Relaxed point defects in Ag2CdSiTe3S (Cm)

Each is one defect in a periodic cell, named by the atoms that it adds and removes. Nearby atoms may have rearranged, and its site needn't be the most stable one. Unless it was free, the lattice is the bulk crystal's, which may come from another functional.

One S vacancy (Ag12Cd6S5Si6Te18, charge -2), loosely relaxed in r2SCAN+rVV10:
47
Lattice="4.1415 8.7054 -6.119 4.3708 8.7054 6.1323 8.5123 -8.7054 0.0133" pbc="T T T"
Ag 4.208 7.633 -4.86
S 8.302 4.342 -4.572
Cd 6.445 8.695 -3.669
Si 10.782 -0.279 -3.54
Cd 10.628 4.201 -3.276
Si 6.587 4.447 -3.279
Te 10.649 1.767 -1.881
Te 2.062 2.014 -1.881
Te 6.473 6.468 -1.761
Te 10.67 6.654 -1.827
Te 6.495 10.98 -1.756
Te 6.326 -2.395 -1.729
Te 10.479 -2.08 -1.701
Te 6.34 2.487 -1.695
Te 10.675 10.671 -1.714
Te 15.12 6.267 -1.566
Ag 12.719 2.39 -0.157
Ag 8.55 1.853 -0.056
Ag 4.193 6.245 -0.146
Ag 12.782 6.315 -0.105
Ag 12.887 11.068 -0.12
Ag 4.085 -2.391 -0.032
Ag 4.051 2.428 -0.015
Ag 8.568 6.76 0.038
Ag 8.383 -2.057 0.135
Ag 8.491 10.879 0.133
Ag 0.905 1.46 0.656
Te 4.92 0.025 1.204
Te 4.635 8.677 1.235
Te 8.931 -4.533 1.338
Te 8.881 4.297 1.326
Te 12.898 8.686 1.333
Te 8.945 13.407 1.278
S 12.622 4.328 1.5
S 4.144 4.368 1.596
S 8.418 8.763 1.558
S 8.638 -0.041 1.651
Cd 6.47 13.087 2.745
Si 6.834 -0.01 2.822
Si 10.939 4.307 2.849
Si 6.655 8.679 2.791
Si 2.43 4.342 2.912
Cd 6.48 4.398 2.911
Cd 10.912 -0.024 3.046
Cd 10.643 8.757 2.958
Te 6.332 6.782 4.419
Te 11.072 2.418 4.522

One S vacancy (Ag12Cd6S5Si6Te18, charge -1, atomic moments summing to 0.6 μB), loosely relaxed in r2SCAN+rVV10:
47
Lattice="4.1415 8.7054 -6.119 4.3708 8.7054 6.1323 8.5123 -8.7054 0.0133" pbc="T T T"
Ag 4.211 7.577 -4.794
S 8.304 4.336 -4.585
Cd 6.505 8.731 -3.567
Si 10.854 -0.179 -3.432
Cd 10.639 4.244 -3.297
Si 6.579 4.427 -3.309
Te 6.322 -2.389 -1.755
Te 10.644 1.838 -1.825
Te 2.032 1.995 -1.837
Te 6.451 6.452 -1.79
Te 10.664 6.664 -1.806
Te 6.458 11.003 -1.775
Te 10.525 -2.048 -1.697
Te 6.325 2.468 -1.73
Te 10.677 10.662 -1.713
Te 15.104 6.26 -1.606
Ag 4.071 -2.433 -0.079
Ag 12.725 2.378 -0.101
Ag 4.216 6.257 -0.111
Ag 12.791 6.311 -0.107
Ag 12.881 11.082 -0.117
Ag 8.487 1.872 -0.041
Ag 4.039 2.409 -0.022
Ag 8.536 6.771 0.025
Ag 8.36 -2.032 0.092
Ag 8.488 10.813 0.091
Ag 0.812 1.435 0.682
Te 4.883 -0.005 1.17
Te 8.932 -4.529 1.296
Te 8.873 4.312 1.317
Te 4.657 8.676 1.252
Te 13.06 8.686 1.313
Te 8.919 13.364 1.256
S 12.641 4.345 1.508
S 8.592 -0.039 1.642
S 4.169 4.347 1.581
S 8.44 8.754 1.581
Si 6.797 -0.017 2.821
Si 10.941 4.308 2.834
Si 6.675 8.677 2.814
Cd 6.467 13.079 2.772
Si 2.436 4.353 2.867
Cd 6.493 4.394 2.925
Cd 10.737 8.744 2.917
Cd 10.892 -0.022 3.023
Te 6.304 6.786 4.44
Te 11.043 2.417 4.495

One Te vacancy (Ag12Cd6S6Si6Te17, charge +2), loosely relaxed in r2SCAN+rVV10:
47
Lattice="4.1415 8.7054 -6.119 4.3708 8.7054 6.1323 8.5123 -8.7054 0.0133" pbc="T T T"
S 8.392 4.307 -4.568
S 4.283 8.884 -4.494
Si 10.999 -0.765 -3.949
Cd 10.753 4.906 -3.729
Si 6.655 4.299 -3.291
Cd 6.658 8.565 -3.179
Te 6.019 10.993 -1.881
Te 10.678 -1.947 -1.792
Te 6.659 2.242 -1.837
Te 6.361 -2.355 -1.712
Te 6.4 6.225 -1.693
Te 10.59 6.732 -1.684
Te 2.261 1.9 -1.628
Te 14.903 6.251 -1.625
Te 10.421 10.661 -1.622
Ag 12.607 11.309 -0.226
Ag 8.508 -6.691 -0.055
Ag 4.509 2.426 -0.078
Ag 4.181 -2.402 0.023
Ag 8.421 -1.775 -0.038
Ag 4.193 6.14 -0.012
Ag 12.646 6.372 0.045
Ag 8.023 10.685 -0.013
Ag 8.412 6.849 0.054
Ag 8.362 15.576 0.203
Ag 8.183 2.066 0.395
Ag 13.36 2.452 0.615
Te 9.065 -4.243 1.156
Te 13.29 8.85 1.179
Te 4.773 0.004 1.292
Te 8.975 13.026 1.304
Te 8.972 4.44 1.353
Te 4.659 8.576 1.352
S 4.238 4.272 1.646
S 8.407 8.762 1.628
S 8.503 0.018 1.716
S 12.773 4.518 1.723
Cd 10.838 8.584 2.747
Si 2.467 4.326 2.848
Si 6.719 0.028 2.923
Si 10.995 4.351 2.904
Si 6.695 8.644 2.918
Cd 10.843 -0.066 2.983
Cd 6.585 4.31 2.959
Cd 6.638 12.933 2.972
Te 10.772 2.358 4.416
Te 6.409 6.681 4.494

One Te vacancy (Ag12Cd6S6Si6Te17, charge -2), loosely relaxed in r2SCAN+rVV10:
47
Lattice="4.1415 8.7054 -6.119 4.3708 8.7054 6.1323 8.5123 -8.7054 0.0133" pbc="T T T"
S 4.168 8.537 -4.814
S 8.401 4.364 -4.451
Si 10.934 0.135 -3.552
Si 6.654 4.351 -3.296
Cd 6.322 8.719 -3.266
Te 10.614 6.539 -2.104
Cd 10.967 2.135 -1.988
Te 10.645 -1.761 -1.783
Te 14.903 6.33 -1.822
Te 2.235 2.042 -1.727
Te 6.406 6.33 -1.708
Te 10.623 10.711 -1.696
Te 6.079 11.111 -1.712
Te 6.444 -2.226 -1.613
Te 6.842 2.407 -1.646
Ag 4.496 2.458 -0.2
Ag 12.558 6.261 -0.222
Ag 8.697 7.008 -0.202
Ag 8.285 10.601 -0.185
Ag 8.531 15.211 -0.165
Ag 8.55 -6.696 0.023
Ag 4.16 6.325 -0.022
Ag 12.713 11.185 0.047
Ag 9.241 2.184 0.086
Ag 4.276 -2.366 0.174
Ag 8.58 -1.985 0.157
Ag 12.026 2.467 0.448
Te 13.178 8.65 1.127
Te 4.606 0.129 1.342
Te 4.742 8.788 1.268
Te 8.901 4.63 1.389
Te 8.915 12.939 1.37
Te 8.726 -4.383 1.497
S 8.408 0.16 1.536
S 4.164 4.345 1.543
S 8.542 8.8 1.594
S 12.682 4.552 1.69
Si 2.359 4.31 2.737
Si 6.684 0.01 2.845
Cd 10.755 0.084 2.798
Si 6.779 8.762 2.823
Cd 6.462 4.378 2.873
Si 10.934 4.526 2.933
Cd 10.911 8.783 2.866
Cd 6.527 13.192 2.953
Te 10.779 2.468 4.408
Te 6.653 6.778 4.39

One Te vacancy (Ag12Cd6S6Si6Te17, charge +1, atomic moments summing to 0.6 μB), relaxed in r2SCAN+rVV10:
47
Lattice="4.1415 8.7054 -6.119 4.3708 8.7054 6.1323 8.5123 -8.7054 0.0133" pbc="T T T"
S 8.388 4.294 -4.558
S 12.723 0.185 -4.483
Si 10.998 -1.031 -4.078
Cd 10.741 4.892 -3.721
Si 6.656 4.279 -3.271
Cd 6.502 8.545 -3.261
Cd 2.265 4.385 -3.006
Te 6.034 11 -1.854
Te 6.643 2.239 -1.793
Te 6.358 -2.371 -1.693
Te 10.693 -1.807 -1.671
Te 2.257 1.918 -1.654
Te 6.412 6.221 -1.689
Te 14.898 6.234 -1.653
Te 10.621 6.744 -1.682
Te 10.421 10.683 -1.647
Ag 12.616 11.269 -0.217
Ag 8.487 -6.752 -0.094
Ag 4.483 2.427 -0.079
Ag 4.187 -2.408 0.05
Ag 8.421 -1.815 0.006
Ag 4.211 6.112 0
Ag 8.429 6.872 0.035
Ag 8.045 10.71 -0.008
Ag 12.683 6.482 0.074
Ag 8.441 15.492 0.139
Ag 8.24 2.071 0.378
Ag 13.378 2.484 0.625
Te 9.027 -4.308 1.147
Te 4.714 0.007 1.309
Te 9.016 4.455 1.317
Te 4.684 8.593 1.328
Te 13.268 8.912 1.268
Te 8.958 13.01 1.373
S 8.433 8.776 1.617
S 8.468 0.016 1.712
S 4.221 4.256 1.653
S 12.812 4.572 1.735
Si 2.431 4.315 2.833
Cd 10.857 8.573 2.751
Si 6.68 0.031 2.915
Cd 6.609 4.317 2.907
Si 11.023 4.367 2.89
Si 6.711 8.665 2.895
Cd 10.834 -0.09 2.952
Te 10.76 2.359 4.379
Te 6.466 6.685 4.446

One Te vacancy (Ag12Cd6S6Si6Te17, charge -1, atomic moments summing to 0.6 μB), loosely relaxed in r2SCAN+rVV10:
47
Lattice="4.1415 8.7054 -6.119 4.3708 8.7054 6.1323 8.5123 -8.7054 0.0133" pbc="T T T"
S 4.127 8.535 -4.664
S 8.339 4.4 -4.461
Si 10.878 0.207 -3.423
Si 6.615 4.343 -3.272
Cd 6.353 8.623 -3.224
Cd 10.641 -4.13 -3.013
Cd 11.385 2.775 -2.688
Te 10.615 6.497 -1.976
Te 14.885 6.301 -1.754
Te 2.292 2.031 -1.674
Te 6.848 2.346 -1.682
Te 6.181 11.064 -1.696
Te 6.387 -2.314 -1.643
Te 10.556 -1.639 -1.627
Te 6.377 6.275 -1.628
Te 10.596 10.67 -1.647
Ag 9.495 2.649 -0.73
Ag 4.567 2.389 -0.116
Ag 12.573 6.16 -0.112
Ag 8.647 6.807 -0.058
Ag 8.556 15.285 -0.122
Ag 8.577 -6.828 -0.015
Ag 12.247 2.616 -0.034
Ag 4.122 6.384 0.043
Ag 8.352 10.683 -0.014
Ag 4.171 -2.356 0.108
Ag 12.67 11.162 0.108
Ag 8.393 -1.92 0.249
Te 13.189 8.633 1.184
Te 4.599 8.876 1.281
Te 8.782 -4.428 1.435
Te 4.624 0.063 1.383
Te 8.973 4.381 1.38
S 4.142 4.342 1.537
Te 8.838 13.018 1.461
S 8.358 0.214 1.585
S 8.449 8.736 1.585
S 12.733 4.425 1.739
Si 2.396 4.306 2.793
Cd 10.856 8.701 2.842
Si 6.682 8.794 2.806
Si 6.694 -0.051 2.91
Cd 10.65 0.034 2.866
Cd 6.47 4.273 2.852
Si 10.978 4.396 2.963
Te 6.574 6.744 4.297
Te 10.765 2.395 4.493

One Ag vacancy (Ag11Cd6S6Si6Te18, charge -1), relaxed in r2SCAN+rVV10:
47
Lattice="4.1415 8.7054 -6.119 4.3708 8.7054 6.1323 8.5123 -8.7054 0.0133" pbc="T T T"
S 12.563 0.136 -4.57
S 8.363 4.323 -4.534
Si 10.905 -0.025 -3.266
Cd 10.783 4.29 -3.327
Si 6.619 4.362 -3.286
Cd 6.338 8.756 -3.303
Te 6.428 6.368 -1.752
Te 10.666 6.672 -1.769
Te 6.418 -2.345 -1.71
Te 10.626 -2.001 -1.698
Te 1.947 1.907 -1.657
Te 10.658 1.964 -1.705
Te 6.366 2.404 -1.708
Te 14.932 6.372 -1.735
Te 10.729 10.664 -1.689
Te 6.433 11.115 -1.708
Ag 4.095 2.44 -0.081
Ag 12.924 11.114 -0.087
Ag 4.235 -2.404 0.036
Ag 8.47 1.921 0.013
Ag 12.744 2.423 0.037
Ag 4.241 6.258 -0.015
Ag 12.746 6.313 0.013
Ag 8.506 6.779 0.014
Ag 8.523 10.658 0.019
Ag 8.48 15.544 0.063
Ag 8.469 -2.087 0.163
Te 9.008 -4.582 1.229
Te 4.678 0.047 1.314
Te 8.944 4.353 1.33
Te 4.712 8.686 1.293
Te 13.209 8.722 1.348
Te 8.932 13.086 1.335
S 8.482 -0.017 1.619
S 4.225 4.335 1.603
S 12.713 4.384 1.618
S 8.48 8.718 1.622
Si 6.72 -0.013 2.846
Si 2.444 4.376 2.816
Cd 10.843 0.113 2.94
Cd 6.548 4.338 2.891
Si 10.971 4.345 2.889
Si 6.725 8.724 2.872
Cd 10.826 8.726 2.896
Cd 6.549 12.969 2.952
Te 6.518 6.713 4.407
Te 11.072 2.451 4.524

One Cd vacancy (Ag12Cd5S6Si6Te18, charge -2), relaxed in r2SCAN+rVV10:
47
Lattice="4.1415 8.7054 -6.119 4.3708 8.7054 6.1323 8.5123 -8.7054 0.0133" pbc="T T T"
S 8.35 4.323 -4.48
S 12.573 0.005 -4.429
Si 10.819 0.001 -3.298
Si 6.602 4.395 -3.2
Cd 10.69 4.359 -3.209
Te 6.398 6.548 -2.003
Te 6.421 10.867 -1.998
Te 6.368 -2.374 -1.697
Te 10.678 -1.975 -1.707
Te 2.156 1.974 -1.687
Te 10.686 1.968 -1.688
Te 6.368 2.389 -1.661
Te 14.976 6.326 -1.677
Te 10.689 6.748 -1.692
Te 10.683 10.687 -1.721
Ag 12.949 2.474 -0.104
Ag 4.425 6.266 -0.105
Ag 8.336 6.773 -0.099
Ag 8.358 10.642 -0.082
Ag 8.491 -1.923 0
Ag 8.5 1.957 0.018
Ag 12.773 6.263 0.021
Ag 12.742 11.121 0.025
Ag 8.481 -6.789 0.112
Ag 4.236 -2.34 0.135
Ag 8.498 15.484 0.133
Ag 4.223 2.321 0.151
Te 8.948 -4.315 1.345
Te 8.941 4.409 1.304
Te 4.697 8.726 1.296
Te 8.97 12.992 1.312
Te 13.097 8.702 1.361
Te 4.642 -0.013 1.519
S 8.552 0.011 1.615
S 12.737 4.328 1.624
S 4.192 4.409 1.591
S 8.426 8.705 1.583
Si 6.753 0.001 2.804
Cd 10.858 -0.01 2.902
Si 2.47 4.304 2.905
Cd 6.518 4.357 2.873
Si 10.975 4.363 2.856
Si 6.703 8.706 2.866
Cd 10.719 8.726 2.925
Cd 6.59 13.049 2.891
Te 10.805 2.387 4.42
Te 6.534 6.729 4.436

One Cd vacancy (Ag12Cd5S6Si6Te18, charge -1, atomic moments summing to 0.7 μB), relaxed in r2SCAN+rVV10:
47
Lattice="4.1415 8.7054 -6.119 4.3708 8.7054 6.1323 8.5123 -8.7054 0.0133" pbc="T T T"
S 8.358 4.323 -4.477
S 12.586 0.01 -4.43
Si 10.829 0.004 -3.31
Si 6.602 4.383 -3.213
Cd 10.691 4.363 -3.199
Te 6.394 6.553 -2.021
Te 6.429 10.871 -2.004
Te 6.378 -2.379 -1.687
Te 10.698 -1.967 -1.704
Te 2.154 1.973 -1.682
Te 10.7 1.965 -1.682
Te 6.376 2.388 -1.656
Te 14.969 6.325 -1.672
Te 10.677 6.758 -1.682
Te 10.664 10.679 -1.723
Ag 12.961 2.466 -0.106
Ag 4.438 6.276 -0.106
Ag 8.315 6.774 -0.104
Ag 8.351 10.634 -0.079
Ag 8.499 -1.92 -0.003
Ag 8.507 1.954 0.019
Ag 12.77 6.26 0.021
Ag 12.721 11.124 0.023
Ag 8.473 -6.789 0.103
Ag 4.235 -2.345 0.129
Ag 4.225 2.319 0.144
Ag 8.491 15.489 0.132
Te 8.941 -4.318 1.347
Te 8.941 4.407 1.304
Te 4.694 8.726 1.305
Te 8.966 12.993 1.311
Te 13.099 8.701 1.36
Te 4.631 -0.018 1.517
S 8.557 0.008 1.621
S 12.741 4.323 1.626
S 4.199 4.407 1.588
S 8.432 8.699 1.589
Si 6.746 -0.002 2.788
Cd 10.856 -0.003 2.913
Si 2.47 4.317 2.887
Cd 6.522 4.36 2.875
Si 10.976 4.364 2.852
Si 6.705 8.705 2.866
Cd 10.722 8.722 2.93
Cd 6.587 13.048 2.895
Te 10.791 2.396 4.432
Te 6.528 6.731 4.445

One Si vacancy (Ag12Cd6S6Si5Te18, charge -4), loosely relaxed in r2SCAN+rVV10:
47
Lattice="4.1415 8.7054 -6.119 4.3708 8.7054 6.1323 8.5123 -8.7054 0.0133" pbc="T T T"
S 12.663 0.009 -4.578
S 8.344 4.331 -4.491
Cd 6.281 8.719 -3.421
Si 6.599 4.35 -3.253
Cd 10.669 4.158 -3.002
Cd 2.205 4.519 -3.033
Te 10.739 -1.78 -1.831
Te 10.77 1.762 -1.792
Te 2.151 1.973 -1.805
Te 10.697 6.719 -1.771
Te 6.445 -2.35 -1.658
Te 6.436 2.361 -1.7
Te 14.93 6.339 -1.668
Te 6.373 6.354 -1.726
Te 10.678 10.704 -1.745
Te 6.374 11.065 -1.691
Ag 8.694 1.974 -0.075
Ag 8.504 6.753 -0.054
Ag 8.544 -6.799 0.041
Ag 4.242 -2.449 0.022
Ag 8.73 -1.991 -0.024
Ag 4.214 2.418 -0.029
Ag 12.535 2.574 0.03
Ag 4.04 6.233 -0.012
Ag 8.493 10.66 0.007
Ag 12.707 6.467 0.128
Ag 12.703 10.938 0.133
Ag 8.529 15.52 0.051
Te 4.696 8.732 1.239
Te 4.693 0.01 1.325
Te 8.942 13.05 1.35
Te 8.892 -4.364 1.403
Te 8.927 4.381 1.355
Te 13.283 8.708 1.515
S 8.473 0.019 1.571
S 4.179 4.329 1.625
S 8.471 8.687 1.577
S 12.716 4.417 1.689
Cd 10.867 8.698 2.743
Si 6.741 0.005 2.825
Cd 6.525 4.348 2.849
Si 6.706 8.688 2.799
Cd 10.824 0 2.867
Si 2.425 4.338 2.882
Si 10.968 4.381 2.911
Te 10.771 2.376 4.447
Te 6.534 6.71 4.365

One Si vacancy (Ag12Cd6S6Si5Te18, charge -3, atomic moments summing to 0.7 μB), loosely relaxed in r2SCAN+rVV10:
47
Lattice="4.1415 8.7054 -6.119 4.3708 8.7054 6.1323 8.5123 -8.7054 0.0133" pbc="T T T"
S 12.656 0.003 -4.499
S 8.371 4.326 -4.484
Cd 6.317 8.716 -3.401
Si 6.624 4.352 -3.248
Cd 10.734 4.147 -3.052
Cd 2.254 4.528 -3.105
Te 10.642 -1.766 -1.801
Te 10.685 1.709 -1.801
Te 2.161 2.002 -1.802
Te 10.701 6.688 -1.756
Te 6.443 -2.338 -1.684
Te 6.469 2.355 -1.702
Te 6.355 6.346 -1.717
Te 14.95 6.333 -1.667
Te 10.655 10.694 -1.731
Te 6.332 11.074 -1.698
Ag 8.49 6.766 -0.069
Ag 4.257 -2.457 0.023
Ag 8.641 -1.975 0.029
Ag 8.677 1.98 0.006
Ag 4.24 2.404 -0.036
Ag 12.444 2.554 0.008
Ag 4.003 6.25 -0.034
Ag 8.449 10.67 -0.006
Ag 8.546 -6.858 0.054
Ag 12.732 6.447 0.115
Ag 12.696 10.955 0.118
Ag 8.528 15.563 0.064
Te 4.693 8.738 1.237
Te 4.697 0.001 1.326
Te 8.973 13.069 1.331
Te 8.938 -4.381 1.355
Te 8.944 4.399 1.358
Te 13.285 8.701 1.467
S 8.474 0.014 1.621
S 4.197 4.342 1.601
S 8.474 8.701 1.565
S 12.728 4.392 1.668
Cd 10.874 8.706 2.715
Si 6.725 -0.01 2.849
Si 6.715 8.711 2.789
Cd 10.846 0.004 2.899
Si 2.455 4.341 2.876
Cd 6.53 4.356 2.862
Si 10.991 4.369 2.909
Te 6.548 6.741 4.372
Te 10.781 2.377 4.465

One interstitial S atom (Ag12Cd6S7Si6Te18, charge -2), relaxed in r2SCAN+rVV10:
49
Lattice="4.1415 8.7054 -6.119 4.3708 8.7054 6.1323 8.5123 -8.7054 0.0133" pbc="T T T"
S 12.606 0.049 -4.365
S 8.39 4.312 -4.433
Si 10.791 -0.031 -3.239
Cd 10.733 4.202 -3.219
Si 6.593 4.286 -3.24
Cd 6.312 8.547 -2.934
Te 6.385 11.08 -1.855
Te 10.558 -2.049 -1.803
Te 2.206 2.063 -1.82
Te 10.696 6.704 -1.848
Te 6.483 -2.498 -1.701
Te 6.273 2.289 -1.742
Te 10.544 10.654 -1.689
Te 10.576 1.882 -1.588
Te 6.323 6.13 -1.515
Te 15.165 5.678 -0.952
Ag 8.383 -7.05 -0.271
Ag 8.625 16.104 -0.281
Ag 12.807 2.514 -0.101
Ag 8.562 6.883 -0.108
Ag 4.31 -2.53 0
Ag 8.316 2.156 0.037
Ag 12.693 6.45 -0.039
Ag 12.668 11.224 -0.03
Ag 4.146 2.329 0.137
Ag 8.325 10.839 0.05
Ag 8.426 -2.098 0.235
Ag 4.038 6.484 0.158
Te 8.821 -4.718 1.231
Te 9.105 13.281 1.203
Te 8.889 4.483 1.333
Te 13.188 8.808 1.298
Te 4.933 8.864 1.301
Te 4.374 -0.109 1.385
S 8.102 0.142 1.438
S 8.688 8.8 1.532
S 4.21 4.327 1.604
S 12.656 4.392 1.555
S 10.491 -1.919 1.966
Cd 6.62 13.091 2.629
Si 10.873 -3.896 2.723
Si 6.513 0.047 2.745
Si 10.946 4.265 2.82
Si 6.941 8.793 2.756
Cd 6.458 4.293 2.867
Cd 10.896 8.595 2.931
Cd 11.652 -0.389 3.539
Te 10.596 2.193 4.228
Te 6.674 6.782 4.311

One interstitial S atom (Ag12Cd6S7Si6Te18, charge -1, atomic moments summing to 0.7 μB), relaxed in r2SCAN+rVV10:
49
Lattice="4.1415 8.7054 -6.119 4.3708 8.7054 6.1323 8.5123 -8.7054 0.0133" pbc="T T T"
S 8.357 4.307 -4.452
S 12.598 0.092 -4.395
Si 10.783 -0.018 -3.26
Cd 10.633 4.196 -3.162
Si 6.57 4.302 -3.245
Cd 6.302 8.587 -2.966
Te 6.337 11.121 -1.853
Te 10.6 -2.044 -1.827
Te 2.209 2.059 -1.828
Te 10.694 6.701 -1.838
Te 6.54 -2.47 -1.651
Te 6.312 2.329 -1.705
Te 10.515 10.631 -1.689
Te 10.573 1.866 -1.576
Te 6.358 6.175 -1.538
Te 15.182 5.794 -1.06
Ag 8.409 -7.048 -0.311
Ag 8.705 16.129 -0.292
Ag 8.577 6.899 -0.087
Ag 4.331 -2.515 0.014
Ag 12.793 2.462 -0.05
Ag 12.709 6.423 -0.05
Ag 12.627 11.199 -0.027
Ag 8.352 2.18 0.102
Ag 4.148 2.328 0.103
Ag 4.124 6.432 0.126
Ag 8.288 10.856 0.053
Ag 8.482 -2.154 0.271
Te 9.09 13.295 1.194
Te 8.761 -4.739 1.288
Te 4.883 8.817 1.347
Te 13.176 8.792 1.291
Te 4.369 -0.094 1.375
S 8.104 0.129 1.439
Te 8.924 4.519 1.378
S 4.219 4.301 1.601
S 12.679 4.384 1.559
S 8.674 8.821 1.551
S 10.485 -2.006 1.793
Cd 6.625 13.083 2.631
Si 6.5 0.03 2.743
Si 2.365 4.733 2.688
Si 10.986 4.28 2.846
Si 6.932 8.77 2.777
Cd 6.475 4.264 2.877
Cd 10.9 8.645 2.955
Cd 11.488 -0.388 3.509
Te 10.595 2.223 4.268
Te 6.708 6.753 4.306

One interstitial Te atom (Ag12Cd6S6Si6Te19, charge -2), loosely relaxed in r2SCAN+rVV10:
49
Lattice="4.1415 8.7054 -6.119 4.3708 8.7054 6.1323 8.5123 -8.7054 0.0133" pbc="T T T"
S 12.534 -0.116 -4.455
S 8.314 4.297 -4.487
Si 10.733 -0.049 -3.292
Cd 10.652 4.309 -3.313
Si 6.568 4.25 -3.208
Cd 6.224 8.353 -3.065
Si 6.576 12.79 -3.003
Te 2.236 2.039 -1.89
Te 10.406 -2.068 -1.824
Te 10.454 6.66 -1.813
Te 10.597 10.58 -1.803
Te 10.697 1.943 -1.732
Te 6.565 -2.21 -1.575
Te 6.477 2.344 -1.597
Te 6.324 10.72 -1.578
Te 6.188 6.073 -1.473
Te 15.161 5.538 -0.963
Ag 12.597 6.367 -0.17
Ag 12.679 11.226 -0.193
Ag 8.389 6.718 0.029
Ag 8.803 -6.927 0.08
Ag 4.316 -2.38 0.065
Ag 4.203 2.219 0.073
Ag 3.782 6.158 0.12
Ag 8.514 10.719 0.095
Ag 8.744 1.941 0.22
Ag 12.705 2.352 0.182
S 7.455 -0.137 0.607
Ag 9.51 -1.746 0.831
Te 13.146 8.775 1.233
Te 9.087 13.193 1.215
Te 4.798 8.541 1.316
Te 9.012 -4.456 1.452
Te 8.928 4.342 1.459
Te 4.345 -0.075 1.552
S 12.604 4.435 1.597
S 8.602 8.682 1.584
S 4.092 4.226 1.728
Cd 10.939 1.33 2.156
Cd 6.59 13.064 2.567
Si 6.999 -0.099 2.698
Si 6.841 8.69 2.79
Cd 6.434 4.29 2.912
Cd 10.874 8.755 2.947
Si 10.968 4.579 3.018
Te 9.475 -0.614 3.361
Te 6.623 6.733 4.373
Te 11.014 2.736 4.689
Ag 4.293 7.537 5.545

One interstitial Te atom (Ag12Cd6S6Si6Te19, charge -1, atomic moments summing to 0.5 μB), relaxed in r2SCAN+rVV10:
49
Lattice="4.1415 8.7054 -6.119 4.3708 8.7054 6.1323 8.5123 -8.7054 0.0133" pbc="T T T"
S 12.542 -0.055 -4.528
S 8.225 4.43 -4.548
Si 10.746 -0.065 -3.357
Cd 10.573 4.328 -3.396
Si 6.551 4.369 -3.178
Cd 6.626 0.134 -3.088
Cd 6.058 8.527 -2.892
Te 10.531 1.946 -1.855
Te 10.569 6.721 -1.88
Te 10.961 -2.003 -1.789
Te 2.288 1.942 -1.804
Te 10.72 10.65 -1.825
Te 6.641 -2.168 -1.451
Te 6.707 2.462 -1.549
Te 15.035 6.006 -1.494
Te 6.131 6.158 -1.446
Te 6.314 10.936 -1.437
Ag 8.602 -7.059 -0.212
Ag 8.433 6.891 -0.17
Ag 4.391 2.406 -0.078
Ag 12.618 6.104 -0.119
Ag 4.298 -2.273 -0.004
Ag 8.64 10.463 -0.035
Ag 8.983 -2.375 0.074
Ag 12.409 2.589 0.084
Ag 8.723 15.392 0.112
Ag 12.662 11.087 0.155
Ag 9.136 2.001 0.589
Ag 11.76 -2.046 1.038
S 7.578 0.093 0.999
Te 5.137 8.716 1.085
Te 13.144 8.583 1.189
Te 8.963 12.924 1.322
Te 8.964 -4.756 1.432
Te 8.993 4.578 1.431
Te 4.088 0.079 1.452
S 4.112 4.318 1.616
S 8.772 8.626 1.68
S 12.673 4.471 1.782
Cd 11.252 1.15 2.237
Te 9.614 -1.074 2.702
Si 6.288 0.036 2.658
Cd 6.471 4.323 2.786
Si 6.951 8.654 2.799
Cd 6.55 13.031 2.827
Si 2.459 4.056 2.974
Si 10.952 4.603 3.09
Te 6.589 6.685 4.349
Te 10.785 2.619 4.614

One interstitial Te atom (Ag12Cd6S6Si6Te19, charge -3, atomic moments summing to 0.6 μB), loosely relaxed in r2SCAN+rVV10:
49
Lattice="4.1415 8.7054 -6.119 4.3708 8.7054 6.1323 8.5123 -8.7054 0.0133" pbc="T T T"
S 12.356 -0.336 -4.7
S 8.3 4.277 -4.48
Si 10.675 -0.081 -3.392
Cd 10.654 4.234 -3.37
Cd 6.008 8.325 -3.298
Si 6.577 4.235 -3.165
Cd 6.513 0.025 -3.07
Si 6.59 12.72 -2.985
Te 2.265 2.036 -1.861
Te 10.46 6.619 -1.865
Te 10.46 -2.057 -1.813
Te 10.716 1.888 -1.806
Te 10.631 10.585 -1.774
Te 6.266 10.622 -1.613
Te 6.57 -2.239 -1.454
Te 6.512 2.352 -1.522
Te 6.191 6.135 -1.509
Te 15.321 5.461 -0.953
Ag 12.659 6.244 -0.278
Ag 12.748 11.188 -0.173
Ag 8.399 6.837 -0.014
Ag 8.842 -6.944 0.145
Ag 4.281 -2.349 0.102
Ag 4.216 2.153 0.112
Ag 8.471 10.672 0.081
Ag 12.714 2.428 0.227
Ag 3.856 6.212 0.213
Ag 8.812 2.019 0.261
Ag 9.624 -1.638 0.832
S 7.465 -0.04 0.77
Te 13.033 8.689 1.207
Te 9.088 13.122 1.249
Te 9.044 -4.448 1.446
Te 4.853 8.58 1.39
Te 8.901 4.467 1.494
Te 4.288 -0.089 1.626
S 12.617 4.515 1.657
S 8.651 8.683 1.671
S 4.118 4.192 1.755
Cd 10.861 1.34 2.046
Cd 6.587 13.048 2.596
Si 7.221 -0.096 2.853
Si 6.88 8.64 2.869
Cd 6.43 4.365 2.981
Si 10.96 4.597 3.059
Te 9.643 -0.723 3.458
Te 6.478 6.758 4.519
Te 11.03 2.672 4.645
Ag 12.372 -0.682 4.775
